Relaxed point defects in BIn3Cu4Si4S16 (P-4)

Each is one defect in a periodic cell, named by the atoms that it adds and removes. Nearby atoms may have rearranged, and its site needn't be the most stable one. Unless it was free, the lattice is the bulk crystal's, which may come from another functional.

B in place of one Si atom (B3Cu8In6S32Si7, charge -1), loosely relaxed in r2SCAN:
56
Lattice="-7.6731 -7.6731 0 7.6731 -7.6731 0 0 -7.6731 9.7412" pbc="T T T"
B -0.005 -15.339 0.006
Cu -3.806 -7.672 0.041
In 3.842 -3.856 0.003
In 3.737 -11.455 0.122
B 0.062 -7.738 0.066
Cu 3.756 -7.725 0.076
S -5.996 -7.807 1.08
S -1.662 -7.563 1.103
S 5.993 -7.534 1.075
S 1.676 -7.951 1.161
S -1.779 -11.569 1.35
S -1.775 -3.908 1.331
S 1.777 -3.784 1.347
S 1.707 -11.272 1.431
Si -1.753 -13.446 2.34
Si -5.915 -9.574 2.326
B 1.715 -9.561 2.303
Si -1.748 -5.782 2.323
S 3.433 -9.648 3.265
S 4.058 -13.352 3.384
S -3.609 -13.35 3.407
S -4.075 -9.672 3.431
S 0.15 -9.466 3.395
S 0.01 -17.162 3.52
S 0.006 -13.538 3.516
S 0.005 -5.861 3.514
In 3.809 -7.757 4.742
In 0.076 -11.426 4.814
Cu 3.731 -11.418 4.767
In -3.813 -7.66 4.838
Cu 0.042 -7.725 4.829
In -0.007 -19.195 4.926
Cu -0.028 -15.339 4.899
Cu -3.813 -11.527 4.897
S 1.822 -15.361 6.221
S -1.863 -15.339 6.23
S -1.772 -7.683 6.213
S 1.837 -7.665 6.237
S -1.927 -11.295 6.297
S 5.619 -11.265 6.274
S -5.673 -11.72 6.35
S 1.992 -11.744 6.358
Si -1.909 -17.105 7.402
Si -5.751 -13.587 7.42
Si 1.902 -13.609 7.421
Si -1.881 -9.448 7.395
S -3.782 -17.133 8.405
S 3.921 -17.145 8.378
S 3.775 -13.6 8.42
S -3.905 -13.514 8.458
S 0.154 -21.337 8.678
S -0.144 -17.047 8.654
S 0.176 -13.725 8.715
S -0.122 -9.337 8.658
Cu 0.015 -19.163 9.716
Cu 0.004 -11.493 9.699

In in place of one S atom (B2Cu8In7S31Si8, charge +1), loosely relaxed in r2SCAN:
56
Lattice="-7.6731 -7.6731 0 7.6731 -7.6731 0 0 -7.6731 9.7412" pbc="T T T"
Cu 0.075 -11.387 0.03
In -3.826 -11.428 0.095
S -1.897 -7.488 1.015
S -5.959 -7.797 1.07
S 6.169 -7.567 1.116
In 1.559 -7.438 1.106
S -1.721 -11.563 1.346
S 1.891 -11.368 1.333
S 1.706 -3.737 1.309
S -1.794 -3.872 1.363
Si -1.688 -13.442 2.335
Si -5.964 -9.558 2.337
Si -1.872 -5.769 2.307
Si 2.108 -9.574 2.48
S -3.614 -13.419 3.309
S -4.107 -9.663 3.409
S -0.029 -5.937 3.396
S -0.041 -17.177 3.522
S 0.048 -13.546 3.54
S 4.003 -13.344 3.455
S 0.222 -9.514 3.511
S 3.862 -9.825 3.641
Cu -3.832 -11.558 4.779
Cu -0.059 -7.69 4.848
In 3.852 -7.691 4.844
Cu 0.015 -15.373 4.894
In 3.8 -15.355 4.868
In 0.109 -11.507 4.928
In 0.021 -3.893 4.876
Cu 3.951 -11.65 5.051
S -1.817 -15.403 6.223
S -1.973 -11.22 6.207
S 1.789 -7.667 6.179
S 1.784 -15.398 6.305
S -5.64 -11.74 6.273
S -1.835 -7.585 6.257
S 2.068 -11.792 6.431
S 5.79 -11.438 6.469
Si -1.855 -9.411 7.348
Si -1.899 -17.163 7.392
Si -5.757 -13.589 7.361
Si 1.666 -13.615 7.444
S -3.819 -17.191 8.318
S 3.911 -17.166 8.314
S -3.866 -13.602 8.31
S -0.257 -13.516 8.403
S -0.098 -9.337 8.612
S 0.203 -21.321 8.678
S -0.222 -16.869 8.707
S 3.172 -13.73 9.01
Cu 4.45 -15.429 9.536
B -0.365 -15.092 9.581
Cu -0.069 -11.496 9.622
Cu -3.956 -15.389 9.712
B -7.576 -15.333 9.71
In -3.792 -11.568 9.678

In in place of one S atom (B2Cu8In7S31Si8, charge +3), loosely relaxed in r2SCAN:
56
Lattice="-7.6731 -7.6731 0 7.6731 -7.6731 0 0 -7.6731 9.7412" pbc="T T T"
Cu 0.022 -11.73 0.095
Cu -0.079 -3.387 0.116
S -5.938 -7.822 1.081
S -1.915 -7.605 1.052
S 1.838 -11.176 1.221
S 6.188 -7.569 1.162
S -1.845 -3.871 1.345
S 1.776 -3.783 1.285
S -1.76 -11.512 1.394
In 2.141 -6.8 1.599
Si -1.678 -13.418 2.322
Si -1.894 -5.761 2.276
Si -5.917 -9.58 2.359
Si 1.969 -9.506 2.494
S -3.616 -13.399 3.361
S 3.955 -13.353 3.382
S -4.063 -9.679 3.42
S -0.051 -5.909 3.371
S -0.018 -17.186 3.497
S 0.054 -13.496 3.524
S 0.108 -9.451 3.492
S 3.753 -9.773 3.593
Cu 0.037 -15.349 4.84
Cu -0.105 -7.64 4.836
In -3.817 -15.372 4.915
In 3.791 -15.345 4.852
Cu -3.863 -11.453 4.896
In 0.094 -11.474 4.938
In 0.015 -3.872 4.882
Cu 3.881 -11.664 4.982
S -1.768 -15.361 6.217
S 1.754 -7.625 6.151
S -1.864 -7.547 6.25
S 1.769 -15.48 6.3
S -5.682 -11.692 6.324
S -1.957 -11.239 6.277
S 5.716 -11.427 6.376
S 2.011 -11.871 6.469
Si -1.957 -17.166 7.307
Si -1.87 -9.372 7.338
Si -5.769 -13.568 7.361
Si 1.77 -13.738 7.466
S -3.88 -17.143 8.217
S 3.906 -17.121 8.31
S -3.882 -13.585 8.324
S -0.071 -9.257 8.578
S 0.175 -21.338 8.668
S -0.314 -16.984 8.689
S 0.048 -13.72 8.87
S 3.432 -13.667 8.856
B -0.709 -15.302 9.39
Cu 4.489 -15.439 9.576
In -3.81 -11.519 9.63
In -3.768 -19.039 9.723
Cu -3.98 -15.412 9.669
B -7.57 -15.322 9.725

In in place of one S atom (B2Cu8In7S31Si8, charge -1), loosely relaxed in r2SCAN:
56
Lattice="-7.6731 -7.6731 0 7.6731 -7.6731 0 0 -7.6731 9.7412" pbc="T T T"
Cu 0.081 -11.518 0.036
In 3.706 -3.833 0.096
Cu -0.674 -4.369 0.433
S 1.741 -7.86 1.071
S -6.181 -7.755 1.059
S -1.44 -7.711 1.139
S 5.848 -7.455 1.105
S 2.003 -11.437 1.228
S 1.487 -3.684 1.202
S -1.818 -11.557 1.34
In 5.714 -10.277 2.14
Si -1.346 -5.704 2.122
Si -6.001 -9.518 2.25
Si 1.743 -9.668 2.266
Si -1.842 -13.379 2.396
S 4.35 -13.247 3.16
S -4.1 -9.632 3.265
S -0.039 -9.573 3.442
S -0.051 -13.498 3.511
S -3.699 -13.296 3.464
S 0.245 -5.985 3.575
S 3.415 -9.618 3.666
S 0.176 -17.129 3.762
In -3.818 -7.525 4.578
Cu 3.921 -11.615 4.831
Cu -3.871 -11.419 4.881
Cu 0.008 -7.804 4.857
In 0.062 -3.987 4.933
In -3.934 -15.229 5.009
Cu -0.068 -15.212 4.954
In 0.004 -11.489 4.958
S 1.873 -15.234 6.098
S -1.863 -7.564 6.089
S -1.838 -15.363 6.3
S 2.028 -11.71 6.338
S 5.709 -11.338 6.307
S -2.029 -11.182 6.306
S -5.68 -11.804 6.409
S 1.71 -7.784 6.355
Si -2.049 -9.261 7.342
Si -1.855 -17.179 7.423
Si 1.923 -13.577 7.403
Si -5.87 -13.662 7.494
S 3.726 -17.047 8.195
S -3.738 -17.17 8.411
S 3.767 -13.527 8.433
S -4.043 -13.66 8.477
S -0.042 -17.129 8.599
S -0.004 -21.295 8.687
S 0.171 -13.794 8.666
S -0.354 -9.241 8.693
In -3.227 -11.514 9.505
Cu -3.231 -15.364 9.606
B 0.104 -15.476 9.71
Cu 3.797 -15.394 9.739
B 7.514 -15.292 9.737

In in place of one S atom (B2Cu8In7S31Si8, charge -3), loosely relaxed in r2SCAN:
56
Lattice="-7.6731 -7.6731 0 7.6731 -7.6731 0 0 -7.6731 9.7412" pbc="T T T"
Cu -0.075 -3.271 0.234
S -1.853 -4.401 0.76
S -5.866 -7.762 1.036
S -1.789 -7.73 0.997
S 6.189 -7.395 1.049
S 1.361 -7.826 1.073
S -1.707 -11.521 1.163
S 1.787 -11.353 1.179
In 4.305 -10.148 1.343
S 1.798 -3.751 1.314
Si -1.769 -5.918 2.19
Si -1.595 -13.309 2.295
Si 1.431 -9.619 2.334
Si -5.875 -9.525 2.282
S 4.072 -13.48 3.311
S -0.015 -17.157 3.411
S -3.416 -13.115 3.38
S -4.04 -9.672 3.375
S -0.038 -5.904 3.42
S 0.124 -13.452 3.533
S -0.436 -9.508 3.464
In 3.343 -9.998 3.911
In -3.66 -15.259 4.626
Cu 0.004 -15.337 4.835
In -7.583 -11.541 4.811
In -3.771 -7.719 4.84
Cu -0.059 -7.709 4.83
In 0.239 -11.367 4.907
Cu -3.664 -11.421 4.983
Cu 4.053 -12.039 5.118
S 1.847 -7.518 6.047
S 1.852 -15.528 6.194
S -5.61 -11.67 6.247
S -1.741 -15.318 6.286
S -1.808 -7.612 6.293
S 2.087 -11.991 6.447
S 5.862 -11.438 6.396
S -1.803 -11.23 6.385
Si -1.888 -17.147 7.308
Si -5.643 -13.568 7.363
Si 1.849 -13.831 7.488
Si -1.862 -9.386 7.477
S -3.795 -17.207 8.259
S -3.908 -13.434 8.397
S 4.015 -17.388 8.495
S 3.735 -13.78 8.504
S 0.194 -21.302 8.567
S -0.158 -17.103 8.561
S 0.068 -13.824 8.602
S -0.025 -9.191 8.642
Cu 0.083 -19.196 9.533
Cu 3.162 -15.676 9.564
B -0.149 -15.451 9.634
Cu -3.846 -15.333 9.57
In 3.853 -11.587 9.648
B 0.129 -22.857 9.717

In in place of one S atom (B2Cu8In7S31Si8, charge +2, atomic moments summing to 0.7 μB), relaxed in r2SCAN:
56
Lattice="-7.6731 -7.6731 0 7.6731 -7.6731 0 0 -7.6731 9.7412" pbc="T T T"
Cu 0.044 -11.377 0.003
In -3.816 -11.419 0.097
S -1.878 -7.507 1.026
S -5.955 -7.799 1.077
S 6.174 -7.573 1.119
In 1.595 -7.322 1.19
S 1.858 -11.359 1.298
S 1.715 -3.74 1.309
S -1.726 -11.556 1.353
S -1.798 -3.86 1.354
Si -1.687 -13.442 2.328
Si -5.959 -9.559 2.345
Si -1.871 -5.744 2.305
Si 2.036 -9.633 2.511
S -3.626 -13.426 3.29
S 3.997 -13.337 3.439
S -4.095 -9.672 3.403
S -0.029 -5.936 3.39
S -0.043 -17.178 3.519
S 0.052 -13.54 3.531
S 0.172 -9.527 3.523
S 3.819 -9.816 3.619
Cu -3.835 -11.556 4.781
Cu -0.061 -7.692 4.846
In 3.85 -7.678 4.848
Cu 0.019 -15.368 4.883
In -7.624 -11.55 4.883
In 0.093 -11.533 4.947
In -3.863 -7.69 4.853
Cu 3.967 -11.65 5.045
S -1.811 -15.388 6.217
S -1.975 -11.24 6.23
S 1.792 -7.672 6.178
S 1.787 -15.416 6.293
S -5.626 -11.742 6.287
S -1.835 -7.591 6.254
S 2.066 -11.811 6.441
S 5.793 -11.427 6.456
Si -1.905 -17.151 7.374
Si -5.758 -13.596 7.368
Si 1.703 -13.649 7.437
Si -1.855 -9.414 7.354
S -3.811 -17.185 8.318
S 3.904 -17.156 8.308
S -3.865 -13.601 8.329
S -0.208 -13.542 8.478
S -0.09 -9.339 8.61
S 0.201 -21.326 8.678
S -0.209 -16.873 8.7
S 3.185 -13.726 9.019
Cu 4.493 -15.412 9.493
B -0.449 -15.141 9.53
Cu -0.062 -11.47 9.632
Cu -3.951 -15.399 9.712
B -7.571 -15.335 9.715
In -3.791 -11.549 9.664

In in place of one S atom (B2Cu8In7S31Si8, charge -2, atomic moments summing to 0.6 μB), loosely relaxed in r2SCAN:
56
Lattice="-7.6731 -7.6731 0 7.6731 -7.6731 0 0 -7.6731 9.7412" pbc="T T T"
Cu -0.066 -3.229 0.221
S -1.79 -4.477 0.649
S -5.898 -7.755 1.023
S -1.729 -7.749 1.017
In 4.241 -10.359 1.088
S 1.443 -7.87 1.136
S 6.134 -7.431 1.051
S 1.781 -11.429 1.208
S -1.763 -11.536 1.256
S 1.789 -3.746 1.308
Si -1.739 -5.918 2.168
Si -1.677 -13.369 2.32
Si -5.887 -9.517 2.266
Si 1.509 -9.694 2.389
S 4.087 -13.394 3.287
S -4.031 -9.671 3.343
S -0.028 -17.173 3.395
S -3.506 -13.233 3.415
S -0.021 -5.906 3.409
S 0.059 -13.497 3.539
S -0.336 -9.562 3.518
In 3.694 -9.829 3.687
Cu -0.035 -15.388 4.832
In -3.77 -7.695 4.759
Cu -0.04 -7.708 4.815
In 0.081 -3.868 4.798
In -3.665 -15.221 4.928
Cu -3.742 -11.444 4.911
In 0.062 -11.479 4.972
Cu 4.04 -11.954 5.098
S 1.869 -15.466 6.131
S 1.806 -7.546 6.113
S -1.821 -7.616 6.236
S -5.642 -11.674 6.254
S -1.67 -15.277 6.394
S 2.075 -11.9 6.37
S 5.851 -11.387 6.378
S -1.924 -11.259 6.418
Si -1.846 -17.137 7.373
Si 1.905 -13.779 7.424
Si -5.694 -13.546 7.397
Si -1.901 -9.368 7.445
S -3.765 -17.183 8.288
S 3.928 -17.29 8.414
S 3.78 -13.722 8.447
S -3.947 -13.43 8.417
S 0.132 -21.286 8.578
S -0.1 -17.128 8.603
S 0.179 -13.833 8.629
S -0.076 -9.174 8.623
Cu 0.01 -19.223 9.613
Cu 3.261 -15.563 9.625
Cu -3.813 -15.321 9.606
B 0.078 -22.85 9.717
B -0.054 -15.476 9.67
In 3.849 -11.566 9.659

In in place of one S atom (B2Cu8In7S31Si8, charge -4, atomic moments summing to 0.6 μB), loosely relaxed in r2SCAN:
56
Lattice="-7.6731 -7.6731 0 7.6731 -7.6731 0 0 -7.6731 9.7412" pbc="T T T"
Cu -0.107 -3.248 0.204
S -1.911 -4.323 0.769
S -1.82 -7.66 0.926
S -5.845 -7.75 1.012
S 1.334 -7.802 1.075
S 6.251 -7.382 1.095
S -1.754 -11.533 1.179
S 1.757 -11.302 1.216
S 1.784 -3.733 1.26
In 4.287 -10.045 1.504
Si -5.866 -9.519 2.244
Si -1.788 -5.878 2.154
Si 1.301 -9.564 2.348
Si -1.551 -13.297 2.353
S 4.069 -13.479 3.307
S -4.034 -9.691 3.326
S -0.613 -9.417 3.316
S 0.011 -17.112 3.403
S -3.428 -13.2 3.375
S -0.055 -5.867 3.383
S 0.109 -13.337 3.643
In 3.111 -10.072 4.046
In 3.995 -7.671 4.648
Cu 0.064 -15.281 4.844
In -7.557 -11.509 4.771
In -3.772 -7.75 4.812
Cu -0.116 -7.713 4.76
Cu -3.618 -11.464 4.924
In 0.45 -11.066 4.96
Cu 4.095 -12.096 5.159
S 1.782 -7.486 6.014
S 1.891 -15.629 6.216
S -5.589 -11.658 6.204
S -1.719 -15.337 6.267
S -1.757 -11.164 6.303
S -1.83 -7.583 6.282
S 5.911 -11.431 6.379
S 2.234 -12.171 6.563
Si -1.865 -17.151 7.304
Si -5.668 -13.544 7.328
Si -1.895 -9.383 7.447
Si 1.982 -13.963 7.562
S -3.777 -17.233 8.24
S -3.919 -13.445 8.345
S 4.022 -17.476 8.465
S 0.191 -21.273 8.572
S -0.16 -17.107 8.58
S 0.127 -13.843 8.574
S -0.046 -9.159 8.624
S 3.811 -13.959 8.684
Cu -3.87 -15.346 9.518
Cu 0.051 -19.203 9.574
Cu 3.156 -15.863 9.649
B -0.156 -15.43 9.623
In 3.847 -11.664 9.583
B 0.138 -22.838 9.714

In in place of one Cu atom (B2Cu7In7S32Si8, charge +2), relaxed in r2SCAN:
56
Lattice="-7.6731 -7.6731 0 7.6731 -7.6731 0 0 -7.6731 9.7412" pbc="T T T"
In -3.84 -11.507 0.041
Cu -3.851 -7.699 0.036
Cu 3.87 -7.658 0.033
S -5.998 -7.802 1.07
S 1.686 -7.789 1.063
S -1.673 -7.56 1.068
S 6.005 -7.55 1.077
S -1.763 -11.559 1.338
S 1.76 -3.783 1.346
S 1.801 -11.459 1.365
S -1.801 -3.887 1.357
Si -1.749 -13.449 2.301
Si -5.931 -9.565 2.307
Si 1.709 -9.563 2.278
Si -1.71 -5.781 2.276
S 4.018 -13.503 3.331
S 3.647 -9.51 3.345
S -3.619 -13.321 3.363
S -4.061 -9.707 3.376
S -0.026 -17.154 3.486
S 0.019 -13.535 3.479
S -0.009 -9.465 3.495
S -0.004 -5.893 3.508
Cu -0.012 -15.336 4.839
In -7.51 -11.508 4.827
In -0.146 -11.514 4.829
In -3.829 -15.19 4.907
Cu -3.837 -11.519 4.879
In 3.842 -11.509 4.875
In -3.829 -7.824 4.896
Cu -0.012 -7.685 4.896
S -1.78 -15.342 6.242
S 1.786 -15.338 6.216
S 1.808 -7.686 6.236
S -1.809 -7.654 6.254
S -5.646 -11.731 6.376
S 1.838 -11.697 6.403
S -2.018 -11.296 6.363
S 5.849 -11.329 6.397
Si -5.779 -13.604 7.435
Si -1.895 -9.424 7.43
Si -1.885 -17.06 7.46
Si 1.893 -13.641 7.462
S -3.786 -17.152 8.363
S 3.885 -17.111 8.384
S -3.889 -13.589 8.396
S 3.788 -13.544 8.375
S 0.126 -21.343 8.669
S -0.107 -17.022 8.667
S 0.116 -13.673 8.675
S -0.124 -9.343 8.657
Cu 0.019 -19.17 9.705
B 0.003 -15.343 9.738
In -3.841 -11.51 9.695
Cu -0.017 -11.465 9.707
B -0.001 -7.67 9.734

In in place of one Cu atom (B2Cu7In7S32Si8, charge +1, atomic moments summing to 0.7 μB), loosely relaxed in r2SCAN:
56
Lattice="-7.6731 -7.6731 0 7.6731 -7.6731 0 0 -7.6731 9.7412" pbc="T T T"
In -3.841 -11.511 0.026
Cu -3.84 -7.697 0.045
Cu 3.85 -7.666 0.048
S -6.002 -7.822 1.066
S 1.65 -7.734 1.067
S -1.655 -7.598 1.074
S 6.009 -7.528 1.075
S -1.758 -11.543 1.329
S 1.752 -3.812 1.331
S 1.792 -11.425 1.355
S -1.794 -3.924 1.355
Si -1.735 -13.425 2.304
Si -5.942 -9.595 2.295
Si 1.754 -9.511 2.259
Si -1.753 -5.83 2.276
S 3.976 -13.586 3.196
S 3.698 -9.407 3.174
S -3.591 -13.296 3.378
S -4.1 -9.716 3.398
S -0.022 -17.169 3.494
S 0.03 -13.52 3.486
S 0.06 -9.477 3.526
S -0.055 -5.88 3.539
Cu -0.012 -15.336 4.834
In -3.835 -15.236 4.847
In -7.557 -11.505 4.89
Cu -3.835 -11.511 4.869
In -0.094 -11.52 4.883
In 3.841 -11.493 4.884
In -3.823 -7.772 4.852
Cu -0.012 -7.683 4.905
S -1.797 -15.397 6.212
S 1.798 -15.294 6.19
S 1.825 -7.704 6.229
S -2.04 -11.265 6.343
S -1.823 -7.637 6.253
S -5.617 -11.755 6.356
S 1.75 -11.647 6.556
S 5.946 -11.391 6.568
Si -5.752 -13.618 7.422
Si -1.918 -9.409 7.426
Si -1.836 -17.106 7.464
Si 1.834 -13.599 7.456
S -3.747 -17.145 8.371
S 3.871 -17.111 8.397
S -3.873 -13.591 8.403
S 3.736 -13.556 8.384
S 0.158 -21.352 8.668
S -0.072 -17.001 8.668
S 0.072 -13.706 8.666
S -0.147 -9.338 8.662
Cu 0.018 -19.162 9.687
B 0 -15.345 9.74
In -3.838 -11.515 9.715
Cu -0.023 -11.476 9.694
B -0.001 -7.672 9.735

In in place of one Si atom (B2Cu8In7S32Si7, charge -1), loosely relaxed in r2SCAN:
56
Lattice="-7.6731 -7.6731 0 7.6731 -7.6731 0 0 -7.6731 9.7412" pbc="T T T"
Cu -3.832 -7.683 0.046
In 3.826 -3.838 0.006
S -1.654 -7.494 1.041
S 1.642 -7.533 0.969
S -6.004 -7.813 1.07
S 5.991 -7.53 1.065
S 1.821 -11.731 1.294
S -1.763 -11.586 1.302
S -1.774 -3.903 1.32
S 1.768 -3.799 1.349
Si -1.756 -13.444 2.332
Si -5.925 -9.582 2.314
In 1.735 -9.547 2.323
Si -1.745 -5.765 2.327
S -3.613 -13.365 3.408
S 4.087 -13.351 3.426
S -4.082 -9.688 3.418
S -0.01 -17.168 3.494
S -0.023 -13.52 3.544
S 3.864 -9.715 3.518
S -0.004 -5.864 3.539
S -0.31 -9.491 3.595
In -3.765 -15.39 4.85
In -3.809 -7.682 4.826
In 0 -19.181 4.919
Cu -0.009 -15.363 4.87
Cu -3.841 -11.533 4.897
In -0.071 -11.468 4.945
Cu 3.924 -11.511 4.934
Cu -0.077 -7.682 4.914
S 1.826 -15.331 6.206
S 1.813 -7.699 6.165
S -1.773 -15.342 6.286
S 2 -11.697 6.273
S -1.865 -7.649 6.326
S -5.681 -11.747 6.353
S -2.047 -11.319 6.427
S 5.745 -11.333 6.432
Si 1.891 -13.54 7.349
Si -1.855 -17.112 7.447
Si -5.771 -13.641 7.376
Si -1.948 -9.439 7.453
S -3.884 -13.625 8.332
S 3.769 -13.515 8.334
S -3.759 -17.134 8.394
S 3.862 -17.132 8.451
S 0.089 -13.589 8.535
S 0.131 -21.402 8.616
S -0.1 -16.975 8.682
S -0.153 -9.366 8.667
Cu 0.045 -19.204 9.703
Cu 3.832 -15.286 9.736
B 0.034 -15.227 9.68
In -3.855 -11.579 9.721
Cu 0.01 -11.502 9.671
B -0.008 -7.686 9.723
